Relaxed structures from a DFT study of these cases:
- a 2-atom Mg cluster on bare TiN(111), ending in Ti
- a single Mg adatom on bare TiN(111), ending in Ti
- a 3-atom Mg cluster on bare TiN(111), ending in Ti
- a 4-atom Mg cluster on bare TiN(111), ending in Ti

They can include metastable forms and reference structures, such as a clean host or a free molecule. Learned potentials proposed many of the starting structures, and made any amorphous part.

A slab (Mg2N36O12Ti48, net moment 5.2 μB), relaxed in RPBE with the first 48 atoms held:
98
Lattice="10.3475 0 0 -5.1737 8.9612 0 0 0 26.7" pbc="T T F"
O 1.725 0 2
O 6.898 0 2
O -0.862 1.494 2
O 4.311 1.494 2
O 1.725 2.987 2
O 6.898 2.987 2
O -0.862 4.481 2
O 4.311 4.481 2
O -3.449 5.974 2
O 1.725 5.974 2
O -0.862 7.468 2
O 4.311 7.468 2
Ti 3.449 0 2.95
Ti 8.623 0 2.95
Ti 0.862 1.494 2.95
Ti 6.036 1.494 2.95
Ti -1.725 2.987 2.95
Ti 3.449 2.987 2.95
Ti 0.862 4.481 2.95
Ti 6.036 4.481 2.95
Ti -1.725 5.974 2.95
Ti 3.449 5.974 2.95
Ti -4.312 7.468 2.95
Ti 0.862 7.468 2.95
N 0 0 4.17
N 5.174 0 4.17
N 2.587 1.494 4.17
N 7.761 1.494 4.17
N 0 2.987 4.17
N 5.174 2.987 4.17
N -2.587 4.481 4.17
N 2.587 4.481 4.17
N 0 5.974 4.17
N 5.174 5.974 4.17
N -2.587 7.468 4.17
N 2.587 7.468 4.17
Ti 1.725 0 5.389
Ti 6.898 0 5.389
Ti -0.862 1.494 5.389
Ti 4.311 1.494 5.389
Ti 1.725 2.987 5.389
Ti 6.898 2.987 5.389
Ti -0.862 4.481 5.389
Ti 4.311 4.481 5.389
Ti -3.449 5.974 5.389
Ti 1.725 5.974 5.389
Ti -0.862 7.468 5.389
Ti 4.311 7.468 5.389
N 8.621 0.003 6.657
N 0.864 1.497 6.658
N 6.035 1.491 6.664
N 3.452 2.984 6.657
N 8.619 2.988 6.663
N 0.858 4.482 6.657
N 6.036 4.478 6.661
N -1.727 5.972 6.664
N 3.45 5.976 6.654
N -4.308 7.468 6.657
N 0.86 7.467 6.661
N -1.723 8.958 6.663
Ti 0.007 0.012 7.907
Ti 2.586 1.488 7.919
Ti 7.758 1.494 7.921
Ti -0.004 2.984 7.919
Ti 5.177 2.982 7.921
Ti 2.589 4.485 7.905
Ti 7.756 4.482 7.933
Ti -0.007 5.975 7.921
Ti 5.171 5.971 7.917
Ti -2.586 7.466 7.921
Ti 2.586 7.464 7.916
Ti 0.003 8.958 7.933
N 4.314 7.473 9.124
N 1.728 0.007 9.17
N -0.858 1.5 9.17
N 4.316 1.482 9.165
N 1.721 2.981 9.151
N 6.895 2.994 9.178
N -0.874 4.479 9.165
N 4.313 4.478 9.155
N 1.721 5.974 9.155
N 6.9 5.967 9.173
N -0.855 7.468 9.178
N 1.717 8.959 9.172
Ti 0.866 1.5 10.33
Ti 6.038 1.495 10.317
Ti 3.446 2.986 10.266
Ti 8.62 2.986 10.313
Ti 0.863 4.477 10.267
Ti 6.008 4.492 10.329
Ti -1.724 5.976 10.317
Ti 3.455 5.984 10.308
Ti 0.886 7.45 10.329
Ti 6.023 7.474 10.264
Ti -1.725 8.958 10.313
Ti 3.461 8.954 10.262
Mg 2.629 4.545 12.645
Mg 4.263 7.402 12.661

A slab (Mg3N36O12Ti48, net moment 2.8 μB), relaxed in PBEsol with the first 48 atoms held:
99
Lattice="10.3475 0 0 -5.1737 8.9612 0 0 0 26.7" pbc="T T F"
O 1.725 0 2
O 6.898 0 2
O -0.862 1.494 2
O 4.311 1.494 2
O 1.725 2.987 2
O 6.898 2.987 2
O -0.862 4.481 2
O 4.311 4.481 2
O -3.449 5.974 2
O 1.725 5.974 2
O -0.862 7.468 2
O 4.311 7.468 2
Ti 3.449 0 2.95
Ti 8.623 0 2.95
Ti 0.862 1.494 2.95
Ti 6.036 1.494 2.95
Ti -1.725 2.987 2.95
Ti 3.449 2.987 2.95
Ti 0.862 4.481 2.95
Ti 6.036 4.481 2.95
Ti -1.725 5.974 2.95
Ti 3.449 5.974 2.95
Ti -4.312 7.468 2.95
Ti 0.862 7.468 2.95
N 0 0 4.17
N 5.174 0 4.17
N 2.587 1.494 4.17
N 7.761 1.494 4.17
N 0 2.987 4.17
N 5.174 2.987 4.17
N -2.587 4.481 4.17
N 2.587 4.481 4.17
N 0 5.974 4.17
N 5.174 5.974 4.17
N -2.587 7.468 4.17
N 2.587 7.468 4.17
Ti 1.725 0 5.389
Ti 6.898 0 5.389
Ti -0.862 1.494 5.389
Ti 4.311 1.494 5.389
Ti 1.725 2.987 5.389
Ti 6.898 2.987 5.389
Ti -0.862 4.481 5.389
Ti 4.311 4.481 5.389
Ti -3.449 5.974 5.389
Ti 1.725 5.974 5.389
Ti -0.862 7.468 5.389
Ti 4.311 7.468 5.389
N 8.627 0.001 6.614
N 0.866 1.488 6.609
N 6.035 1.497 6.613
N 3.445 2.984 6.614
N 8.622 2.985 6.605
N 0.864 4.48 6.606
N 6.029 4.48 6.608
N -1.725 5.976 6.606
N 3.445 5.976 6.613
N 0.866 7.473 6.609
N 6.035 7.464 6.613
N -1.721 8.96 6.614
Ti 5.18 0.011 7.841
Ti 2.593 1.484 7.844
Ti 7.76 1.491 7.847
Ti -0.001 2.989 7.827
Ti 5.161 2.985 7.842
Ti -2.584 4.481 7.824
Ti 2.588 4.48 7.845
Ti 0 5.972 7.826
Ti 5.16 5.976 7.84
Ti -2.588 7.471 7.843
Ti 2.595 7.477 7.842
Ti -5.168 8.951 7.843
N 9.483 1.491 9.049
N 6.897 2.983 9.045
N -0.862 4.48 9.037
N -3.451 5.976 9.044
N 1.729 5.972 9.049
N -0.865 7.469 9.046
N 6.911 0.021 9.078
N 4.311 1.493 9.089
N 1.727 2.987 9.05
N 4.285 4.48 9.075
N 4.311 7.467 9.089
N -3.438 8.94 9.078
Ti 0.86 1.493 10.108
Ti -1.723 2.996 10.142
Ti 0.849 4.48 10.144
Ti 6.034 4.477 10.096
Ti -1.721 5.961 10.141
Ti 0.862 7.466 10.104
Ti 8.637 0.018 10.172
Ti 6.044 1.514 10.172
Ti 3.424 2.983 10.173
Ti 3.425 5.973 10.174
Ti 6.046 7.44 10.169
Ti -1.709 8.936 10.169
Mg 0.041 2.896 12.493
Mg 7.606 4.492 12.484
Mg 0.04 6.084 12.49

A slab (Mg3N36O12Ti48, net moment 2.2 μB), relaxed in PBEsol with the first 48 atoms held:
99
Lattice="10.3475 0 0 -5.1737 8.9612 0 0 0 26.7" pbc="T T F"
O 1.725 0 2
O 6.898 0 2
O -0.862 1.494 2
O 4.311 1.494 2
O 1.725 2.987 2
O 6.898 2.987 2
O -0.862 4.481 2
O 4.311 4.481 2
O -3.449 5.974 2
O 1.725 5.974 2
O -0.862 7.468 2
O 4.311 7.468 2
Ti 3.449 0 2.95
Ti 8.623 0 2.95
Ti 0.862 1.494 2.95
Ti 6.036 1.494 2.95
Ti -1.725 2.987 2.95
Ti 3.449 2.987 2.95
Ti 0.862 4.481 2.95
Ti 6.036 4.481 2.95
Ti -1.725 5.974 2.95
Ti 3.449 5.974 2.95
Ti -4.312 7.468 2.95
Ti 0.862 7.468 2.95
N 0 0 4.17
N 5.174 0 4.17
N 2.587 1.494 4.17
N 7.761 1.494 4.17
N 0 2.987 4.17
N 5.174 2.987 4.17
N -2.587 4.481 4.17
N 2.587 4.481 4.17
N 0 5.974 4.17
N 5.174 5.974 4.17
N -2.587 7.468 4.17
N 2.587 7.468 4.17
Ti 1.725 0 5.389
Ti 6.898 0 5.389
Ti -0.862 1.494 5.389
Ti 4.311 1.494 5.389
Ti 1.725 2.987 5.389
Ti 6.898 2.987 5.389
Ti -0.862 4.481 5.389
Ti 4.311 4.481 5.389
Ti -3.449 5.974 5.389
Ti 1.725 5.974 5.389
Ti -0.862 7.468 5.389
Ti 4.311 7.468 5.389
N 3.447 0.002 6.609
N 0.854 1.493 6.614
N 6.036 1.494 6.606
N -1.725 2.99 6.609
N 3.447 2.985 6.609
N 0.862 4.481 6.611
N 6.039 4.481 6.609
N -1.721 5.981 6.614
N 3.453 5.967 6.614
N -4.311 7.468 6.611
N 0.865 7.467 6.609
N 3.448 8.959 6.609
Ti 5.181 0.012 7.836
Ti 2.566 1.493 7.831
Ti 7.747 1.494 7.836
Ti 0.003 2.995 7.842
Ti 5.181 2.975 7.836
Ti -2.577 4.498 7.831
Ti 2.578 4.479 7.842
Ti 0.005 5.967 7.842
Ti 5.179 5.981 7.842
Ti 2.597 7.45 7.832
Ti -2.596 7.469 7.842
Ti 5.176 8.953 7.842
N 6.894 0.007 9.041
N 4.319 1.494 9.04
N 9.479 1.494 9.049
N 6.894 2.98 9.041
N 4.315 4.476 9.049
N -0.859 7.473 9.049
N 1.707 0.001 9.075
N 1.707 2.986 9.075
N -0.855 4.496 9.076
N -3.44 5.988 9.076
N 1.734 5.96 9.076
N 4.319 7.452 9.076
Ti 3.457 0.019 10.116
Ti 3.457 2.969 10.116
Ti 8.602 2.99 10.117
Ti 6.048 4.465 10.117
Ti 0.874 7.485 10.117
Ti 3.429 8.959 10.116
Ti 0.829 1.494 10.168
Ti 6.035 1.493 10.236
Ti 0.863 4.481 10.165
Ti 3.466 5.945 10.169
Ti -1.707 6.004 10.168
Ti -4.312 7.468 10.165
Mg 7.899 1.489 12.487
Mg 5.096 3.112 12.486
Mg -0.078 8.834 12.487

A slab (Mg3N36O12Ti48, net moment 2.2 μB), relaxed in PBEsol with the first 48 atoms held:
99
Lattice="10.3475 0 0 -5.1737 8.9612 0 0 0 26.7" pbc="T T F"
O 1.725 0 2
O 6.898 0 2
O -0.862 1.494 2
O 4.311 1.494 2
O 1.725 2.987 2
O 6.898 2.987 2
O -0.862 4.481 2
O 4.311 4.481 2
O -3.449 5.974 2
O 1.725 5.974 2
O -0.862 7.468 2
O 4.311 7.468 2
Ti 3.449 0 2.95
Ti 8.623 0 2.95
Ti 0.862 1.494 2.95
Ti 6.036 1.494 2.95
Ti -1.725 2.987 2.95
Ti 3.449 2.987 2.95
Ti 0.862 4.481 2.95
Ti 6.036 4.481 2.95
Ti -1.725 5.974 2.95
Ti 3.449 5.974 2.95
Ti -4.312 7.468 2.95
Ti 0.862 7.468 2.95
N 0 0 4.17
N 5.174 0 4.17
N 2.587 1.494 4.17
N 7.761 1.494 4.17
N 0 2.987 4.17
N 5.174 2.987 4.17
N -2.587 4.481 4.17
N 2.587 4.481 4.17
N 0 5.974 4.17
N 5.174 5.974 4.17
N -2.587 7.468 4.17
N 2.587 7.468 4.17
Ti 1.725 0 5.389
Ti 6.898 0 5.389
Ti -0.862 1.494 5.389
Ti 4.311 1.494 5.389
Ti 1.725 2.987 5.389
Ti 6.898 2.987 5.389
Ti -0.862 4.481 5.389
Ti 4.311 4.481 5.389
Ti -3.449 5.974 5.389
Ti 1.725 5.974 5.389
Ti -0.862 7.468 5.389
Ti 4.311 7.468 5.389
N 8.627 0.007 6.614
N 0.865 1.493 6.609
N 6.036 1.494 6.611
N -1.727 2.989 6.609
N 3.448 2.985 6.609
N 0.863 4.481 6.606
N 6.028 4.481 6.614
N -1.727 5.973 6.609
N 3.449 5.977 6.609
N -4.311 7.468 6.612
N 0.865 7.469 6.609
N -1.721 8.954 6.614
Ti 5.18 0.007 7.841
Ti 2.596 1.476 7.831
Ti 7.752 1.495 7.842
Ti 0.007 2.999 7.836
Ti 5.177 2.979 7.842
Ti 2.572 4.481 7.836
Ti 7.74 4.481 7.83
Ti 0.006 5.962 7.835
Ti 5.177 5.983 7.843
Ti -2.595 7.466 7.843
Ti 2.598 7.485 7.831
Ti -5.168 8.955 7.843
N -0.859 1.499 9.049
N 1.72 2.993 9.041
N -0.855 4.481 9.041
N 4.306 4.482 9.05
N 1.721 5.968 9.041
N -0.86 7.462 9.049
N 6.909 0.015 9.075
N 4.319 1.477 9.075
N 6.88 2.989 9.075
N 6.881 5.973 9.076
N 4.319 7.483 9.077
N -3.439 8.948 9.077
Ti 0.874 1.511 10.12
Ti -1.718 3.006 10.113
Ti 3.429 2.984 10.114
Ti -1.716 5.955 10.119
Ti 3.428 5.976 10.121
Ti 0.875 7.452 10.114
Ti 8.639 0.03 10.169
Ti 6.037 1.493 10.165
Ti 0.862 4.481 10.236
Ti 6.003 4.481 10.169
Ti -4.311 7.468 10.165
Ti -1.707 8.931 10.168
Mg -0.096 2.871 12.487
Mg 2.727 4.447 12.489
Mg -0.055 6.108 12.486

A slab (Mg3N36O12Ti48, net moment 4.4 μB), relaxed in PBEsol with the first 48 atoms held:
99
Lattice="10.3475 0 0 -5.1737 8.9612 0 0 0 26.7" pbc="T T F"
O 1.725 0 2
O 6.898 0 2
O -0.862 1.494 2
O 4.311 1.494 2
O 1.725 2.987 2
O 6.898 2.987 2
O -0.862 4.481 2
O 4.311 4.481 2
O -3.449 5.974 2
O 1.725 5.974 2
O -0.862 7.468 2
O 4.311 7.468 2
Ti 3.449 0 2.95
Ti 8.623 0 2.95
Ti 0.862 1.494 2.95
Ti 6.036 1.494 2.95
Ti -1.725 2.987 2.95
Ti 3.449 2.987 2.95
Ti 0.862 4.481 2.95
Ti 6.036 4.481 2.95
Ti -1.725 5.974 2.95
Ti 3.449 5.974 2.95
Ti -4.312 7.468 2.95
Ti 0.862 7.468 2.95
N 0 0 4.17
N 5.174 0 4.17
N 2.587 1.494 4.17
N 7.761 1.494 4.17
N 0 2.987 4.17
N 5.174 2.987 4.17
N -2.587 4.481 4.17
N 2.587 4.481 4.17
N 0 5.974 4.17
N 5.174 5.974 4.17
N -2.587 7.468 4.17
N 2.587 7.468 4.17
Ti 1.725 0 5.389
Ti 6.898 0 5.389
Ti -0.862 1.494 5.389
Ti 4.311 1.494 5.389
Ti 1.725 2.987 5.389
Ti 6.898 2.987 5.389
Ti -0.862 4.481 5.389
Ti 4.311 4.481 5.389
Ti -3.449 5.974 5.389
Ti 1.725 5.974 5.389
Ti -0.862 7.468 5.389
Ti 4.311 7.468 5.389
N 3.452 0.004 6.613
N 8.624 0.004 6.615
N 0.866 1.492 6.616
N 6.039 1.496 6.615
N -1.722 2.984 6.613
N 3.45 2.984 6.615
N 0.865 4.475 6.61
N 6.032 4.478 6.609
N -1.727 5.974 6.606
N 3.443 5.974 6.611
N 0.865 7.473 6.61
N 6.032 7.47 6.609
Ti 0 0.004 7.844
Ti 5.176 0.006 7.843
Ti 0.002 2.982 7.844
Ti 5.173 2.983 7.844
Ti 2.592 4.479 7.843
Ti 7.761 4.476 7.83
Ti -0.001 5.974 7.821
Ti 5.162 5.975 7.831
Ti -2.587 7.472 7.831
Ti 2.592 7.47 7.842
Ti 2.59 1.489 7.854
Ti 7.764 1.497 7.854
N 1.73 5.974 9.048
N 6.889 5.974 9.023
N 1.731 0.005 9.073
N 6.906 0.01 9.068
N -0.865 1.499 9.079
N 4.308 1.488 9.079
N 1.732 2.978 9.068
N 6.904 2.982 9.072
N -0.858 4.475 9.051
N 4.301 4.481 9.072
N -0.858 7.473 9.05
N 4.301 7.467 9.072
Ti 0.866 4.484 10.123
Ti 6.032 4.492 10.113
Ti -1.734 5.974 10.109
Ti 0.867 7.465 10.12
Ti 6.033 7.455 10.115
Ti 8.625 0.003 10.162
Ti 0.861 1.492 10.165
Ti 6.034 1.495 10.165
Ti -1.722 3.01 10.172
Ti 3.451 2.983 10.162
Ti 3.438 5.974 10.179
Ti -1.721 8.937 10.173
Mg -0.008 5.993 12.464
Mg 6.885 5.967 12.475
Mg -1.723 6.074 14.982

A slab (Mg3N36O12Ti48, net moment 4.3 μB), relaxed in r2SCAN+rVV10 with the first 48 atoms held:
99
Lattice="10.3475 0 0 -5.1737 8.9612 0 0 0 26.7" pbc="T T F"
O 1.725 0 2
O 6.898 0 2
O -0.862 1.494 2
O 4.311 1.494 2
O 1.725 2.987 2
O 6.898 2.987 2
O -0.862 4.481 2
O 4.311 4.481 2
O -3.449 5.974 2
O 1.725 5.974 2
O -0.862 7.468 2
O 4.311 7.468 2
Ti 3.449 0 2.95
Ti 8.623 0 2.95
Ti 0.862 1.494 2.95
Ti 6.036 1.494 2.95
Ti -1.725 2.987 2.95
Ti 3.449 2.987 2.95
Ti 0.862 4.481 2.95
Ti 6.036 4.481 2.95
Ti -1.725 5.974 2.95
Ti 3.449 5.974 2.95
Ti -4.312 7.468 2.95
Ti 0.862 7.468 2.95
N 0 0 4.17
N 5.174 0 4.17
N 2.587 1.494 4.17
N 7.761 1.494 4.17
N 0 2.987 4.17
N 5.174 2.987 4.17
N -2.587 4.481 4.17
N 2.587 4.481 4.17
N 0 5.974 4.17
N 5.174 5.974 4.17
N -2.587 7.468 4.17
N 2.587 7.468 4.17
Ti 1.725 0 5.389
Ti 6.898 0 5.389
Ti -0.862 1.494 5.389
Ti 4.311 1.494 5.389
Ti 1.725 2.987 5.389
Ti 6.898 2.987 5.389
Ti -0.862 4.481 5.389
Ti 4.311 4.481 5.389
Ti -3.449 5.974 5.389
Ti 1.725 5.974 5.389
Ti -0.862 7.468 5.389
Ti 4.311 7.468 5.389
N 3.447 0.002 6.624
N 0.856 1.494 6.628
N 6.036 1.494 6.619
N -1.724 2.99 6.624
N 3.446 2.986 6.624
N 0.862 4.481 6.628
N 6.038 4.482 6.624
N -1.721 5.98 6.629
N 3.452 5.969 6.629
N -4.311 7.468 6.628
N 0.865 7.466 6.624
N 3.449 8.958 6.624
Ti 5.179 0.01 7.86
Ti 2.568 1.494 7.855
Ti 7.75 1.494 7.86
Ti 0.005 2.991 7.87
Ti 5.179 2.978 7.86
Ti -2.578 4.497 7.855
Ti 2.581 4.483 7.87
Ti 0.001 5.968 7.87
Ti 5.175 5.981 7.87
Ti -2.593 7.465 7.87
Ti 2.596 7.452 7.855
Ti -5.168 8.957 7.87
N 1.712 0.002 9.093
N 6.896 0.004 9.063
N 4.316 1.494 9.063
N 9.482 1.494 9.078
N 1.712 2.986 9.093
N 6.896 2.983 9.063
N -0.857 4.493 9.093
N 4.313 4.478 9.078
N -3.441 5.984 9.093
N 1.732 5.964 9.093
N -0.861 7.47 9.079
N 4.317 7.456 9.093
Ti 3.458 0.022 10.173
Ti 0.836 1.494 10.235
Ti 3.458 2.966 10.173
Ti 8.6 2.99 10.173
Ti 0.862 4.481 10.231
Ti 6.05 4.462 10.173
Ti -1.712 5.997 10.235
Ti 3.462 5.952 10.235
Ti -4.311 7.468 10.231
Ti 0.877 7.487 10.174
Ti 3.427 8.958 10.172
Ti 6.036 1.494 10.279
Mg 7.891 1.49 12.56
Mg 5.105 3.101 12.561
Mg -0.07 8.847 12.561

A slab (Mg3N36O12Ti48, net moment 3.5 μB), relaxed in RPBE with the first 48 atoms held:
99
Lattice="10.3475 0 0 -5.1737 8.9612 0 0 0 26.7" pbc="T T F"
O 1.725 0 2
O 6.898 0 2
O -0.862 1.494 2
O 4.311 1.494 2
O 1.725 2.987 2
O 6.898 2.987 2
O -0.862 4.481 2
O 4.311 4.481 2
O -3.449 5.974 2
O 1.725 5.974 2
O -0.862 7.468 2
O 4.311 7.468 2
Ti 3.449 0 2.95
Ti 8.623 0 2.95
Ti 0.862 1.494 2.95
Ti 6.036 1.494 2.95
Ti -1.725 2.987 2.95
Ti 3.449 2.987 2.95
Ti 0.862 4.481 2.95
Ti 6.036 4.481 2.95
Ti -1.725 5.974 2.95
Ti 3.449 5.974 2.95
Ti -4.312 7.468 2.95
Ti 0.862 7.468 2.95
N 0 0 4.17
N 5.174 0 4.17
N 2.587 1.494 4.17
N 7.761 1.494 4.17
N 0 2.987 4.17
N 5.174 2.987 4.17
N -2.587 4.481 4.17
N 2.587 4.481 4.17
N 0 5.974 4.17
N 5.174 5.974 4.17
N -2.587 7.468 4.17
N 2.587 7.468 4.17
Ti 1.725 0 5.389
Ti 6.898 0 5.389
Ti -0.862 1.494 5.389
Ti 4.311 1.494 5.389
Ti 1.725 2.987 5.389
Ti 6.898 2.987 5.389
Ti -0.862 4.481 5.389
Ti 4.311 4.481 5.389
Ti -3.449 5.974 5.389
Ti 1.725 5.974 5.389
Ti -0.862 7.468 5.389
Ti 4.311 7.468 5.389
N 3.447 0.002 6.658
N 0.856 1.494 6.662
N 6.036 1.494 6.654
N -1.725 2.99 6.658
N 3.447 2.986 6.658
N 0.862 4.481 6.66
N 6.038 4.482 6.658
N -1.721 5.98 6.662
N 3.452 5.969 6.662
N -4.311 7.468 6.66
N 0.865 7.467 6.658
N 3.449 8.959 6.658
Ti 5.179 0.01 7.917
Ti 2.568 1.494 7.91
Ti 7.75 1.494 7.917
Ti 0.004 2.993 7.923
Ti 5.179 2.978 7.918
Ti -2.577 4.497 7.91
Ti 2.58 4.481 7.923
Ti 0.003 5.968 7.923
Ti 5.177 5.981 7.923
Ti -2.594 7.467 7.923
Ti 2.596 7.452 7.91
Ti -5.17 8.956 7.923
N 6.896 0.005 9.148
N 4.317 1.494 9.148
N 6.895 2.982 9.148
N 1.71 0.001 9.174
N 9.482 1.494 9.157
N 1.71 2.986 9.174
N -0.856 4.494 9.174
N 4.313 4.478 9.157
N -3.441 5.987 9.174
N 1.733 5.962 9.174
N -0.861 7.471 9.157
N 4.318 7.454 9.173
Ti 3.455 0.019 10.269
Ti 0.833 1.494 10.327
Ti 3.453 2.969 10.269
Ti 8.604 2.993 10.269
Ti 0.862 4.481 10.319
Ti 6.05 4.468 10.268
Ti 3.464 5.949 10.327
Ti -1.71 6 10.327
Ti -4.311 7.468 10.319
Ti 0.876 7.482 10.269
Ti 3.431 8.955 10.268
Ti 6.036 1.493 10.38
Mg 7.91 1.488 12.695
Mg 5.101 3.114 12.688
Mg -0.079 8.829 12.695

A slab (Mg3N36O12Ti48, net moment 4.3 μB), relaxed in r2SCAN+rVV10 with the first 48 atoms held:
99
Lattice="10.3475 0 0 -5.1737 8.9612 0 0 0 26.7" pbc="T T F"
O 1.725 0 2
O 6.898 0 2
O -0.862 1.494 2
O 4.311 1.494 2
O 1.725 2.987 2
O 6.898 2.987 2
O -0.862 4.481 2
O 4.311 4.481 2
O -3.449 5.974 2
O 1.725 5.974 2
O -0.862 7.468 2
O 4.311 7.468 2
Ti 3.449 0 2.95
Ti 8.623 0 2.95
Ti 0.862 1.494 2.95
Ti 6.036 1.494 2.95
Ti -1.725 2.987 2.95
Ti 3.449 2.987 2.95
Ti 0.862 4.481 2.95
Ti 6.036 4.481 2.95
Ti -1.725 5.974 2.95
Ti 3.449 5.974 2.95
Ti -4.312 7.468 2.95
Ti 0.862 7.468 2.95
N 0 0 4.17
N 5.174 0 4.17
N 2.587 1.494 4.17
N 7.761 1.494 4.17
N 0 2.987 4.17
N 5.174 2.987 4.17
N -2.587 4.481 4.17
N 2.587 4.481 4.17
N 0 5.974 4.17
N 5.174 5.974 4.17
N -2.587 7.468 4.17
N 2.587 7.468 4.17
Ti 1.725 0 5.389
Ti 6.898 0 5.389
Ti -0.862 1.494 5.389
Ti 4.311 1.494 5.389
Ti 1.725 2.987 5.389
Ti 6.898 2.987 5.389
Ti -0.862 4.481 5.389
Ti 4.311 4.481 5.389
Ti -3.449 5.974 5.389
Ti 1.725 5.974 5.389
Ti -0.862 7.468 5.389
Ti 4.311 7.468 5.389
N 3.453 -0.001 6.62
N 8.622 0 6.632
N 0.863 1.486 6.629
N 6.041 1.498 6.63
N 3.449 2.987 6.624
N 8.624 2.984 6.627
N 0.86 4.478 6.62
N 6.035 4.485 6.62
N -1.724 5.975 6.618
N 3.442 5.978 6.629
N 0.865 7.471 6.627
N 6.032 7.469 6.627
Ti 5.193 0.011 7.858
Ti 2.585 1.505 7.86
Ti 7.763 1.496 7.88
Ti 0 2.965 7.856
Ti 5.165 2.979 7.86
Ti -2.572 4.485 7.859
Ti 2.599 4.477 7.859
Ti -0.01 5.985 7.858
Ti 5.153 5.986 7.856
Ti -2.59 7.453 7.859
Ti 2.584 7.47 7.88
Ti 5.173 8.959 7.88
N 6.898 0.006 9.108
N -0.859 1.492 9.105
N 4.321 1.509 9.083
N 1.733 2.97 9.08
N 6.908 2.985 9.079
N -0.865 4.483 9.055
N 4.293 4.482 9.081
N -3.445 5.976 9.055
N 1.723 5.984 9.08
N -0.862 7.461 9.058
N 4.305 7.465 9.106
N -3.456 8.955 9.079
Ti 0.849 4.471 10.122
Ti 6.035 4.496 10.123
Ti -1.711 8.953 10.127
Ti 8.624 0 10.224
Ti 0.881 1.482 10.237
Ti 6.037 1.517 10.239
Ti -1.709 3.023 10.222
Ti 3.447 2.987 10.235
Ti 3.43 5.964 10.239
Ti -4.29 7.438 10.219
Ti 0.826 7.463 10.223
Ti -1.725 5.973 10.277
Mg 7.358 4.642 12.561
Mg 0.066 5.541 12.556
Mg -2.277 7.729 12.559

A slab (Mg3N36O12Ti48, net moment 5.7 μB), relaxed in RPBE with the first 48 atoms held:
99
Lattice="10.3475 0 0 -5.1737 8.9612 0 0 0 26.7" pbc="T T F"
O 1.725 0 2
O 6.898 0 2
O -0.862 1.494 2
O 4.311 1.494 2
O 1.725 2.987 2
O 6.898 2.987 2
O -0.862 4.481 2
O 4.311 4.481 2
O -3.449 5.974 2
O 1.725 5.974 2
O -0.862 7.468 2
O 4.311 7.468 2
Ti 3.449 0 2.95
Ti 8.623 0 2.95
Ti 0.862 1.494 2.95
Ti 6.036 1.494 2.95
Ti -1.725 2.987 2.95
Ti 3.449 2.987 2.95
Ti 0.862 4.481 2.95
Ti 6.036 4.481 2.95
Ti -1.725 5.974 2.95
Ti 3.449 5.974 2.95
Ti -4.312 7.468 2.95
Ti 0.862 7.468 2.95
N 0 0 4.17
N 5.174 0 4.17
N 2.587 1.494 4.17
N 7.761 1.494 4.17
N 0 2.987 4.17
N 5.174 2.987 4.17
N -2.587 4.481 4.17
N 2.587 4.481 4.17
N 0 5.974 4.17
N 5.174 5.974 4.17
N -2.587 7.468 4.17
N 2.587 7.468 4.17
Ti 1.725 0 5.389
Ti 6.898 0 5.389
Ti -0.862 1.494 5.389
Ti 4.311 1.494 5.389
Ti 1.725 2.987 5.389
Ti 6.898 2.987 5.389
Ti -0.862 4.481 5.389
Ti 4.311 4.481 5.389
Ti -3.449 5.974 5.389
Ti 1.725 5.974 5.389
Ti -0.862 7.468 5.389
Ti 4.311 7.468 5.389
N 3.452 0.003 6.661
N 8.624 0.003 6.664
N 0.865 1.492 6.664
N 6.039 1.495 6.664
N -1.722 2.984 6.661
N 3.45 2.985 6.664
N 0.864 4.476 6.658
N 6.033 4.478 6.658
N -1.727 5.974 6.655
N 3.445 5.974 6.659
N 0.864 7.472 6.658
N 6.033 7.47 6.658
Ti 0 0.004 7.923
Ti 5.174 0.004 7.922
Ti 2.587 1.491 7.934
Ti 7.761 1.496 7.933
Ti 0 2.984 7.923
Ti 5.173 2.983 7.923
Ti -2.586 4.478 7.911
Ti 2.592 4.48 7.922
Ti -0.003 5.974 7.902
Ti 5.166 5.974 7.911
Ti -2.586 7.47 7.911
Ti 2.592 7.469 7.922
N 6.893 5.974 9.13
N 1.729 0.006 9.172
N 6.904 0.009 9.166
N 4.308 1.49 9.178
N 9.481 1.498 9.178
N 1.73 2.979 9.167
N 6.902 2.982 9.171
N -0.86 4.476 9.157
N 4.304 4.482 9.171
N 1.732 5.974 9.15
N -0.86 7.472 9.156
N 4.304 7.467 9.171
Ti 8.625 0 10.316
Ti 0.86 1.493 10.32
Ti 6.034 1.494 10.32
Ti -1.722 3.008 10.325
Ti 3.451 2.987 10.316
Ti 0.868 4.484 10.272
Ti 6.035 4.491 10.267
Ti -1.734 5.974 10.273
Ti 3.44 5.974 10.333
Ti 0.868 7.464 10.271
Ti 6.034 7.457 10.267
Ti -1.722 8.941 10.325
Mg 0.06 5.978 12.698
Mg 6.835 5.969 12.712
Mg -1.713 5.92 15.213
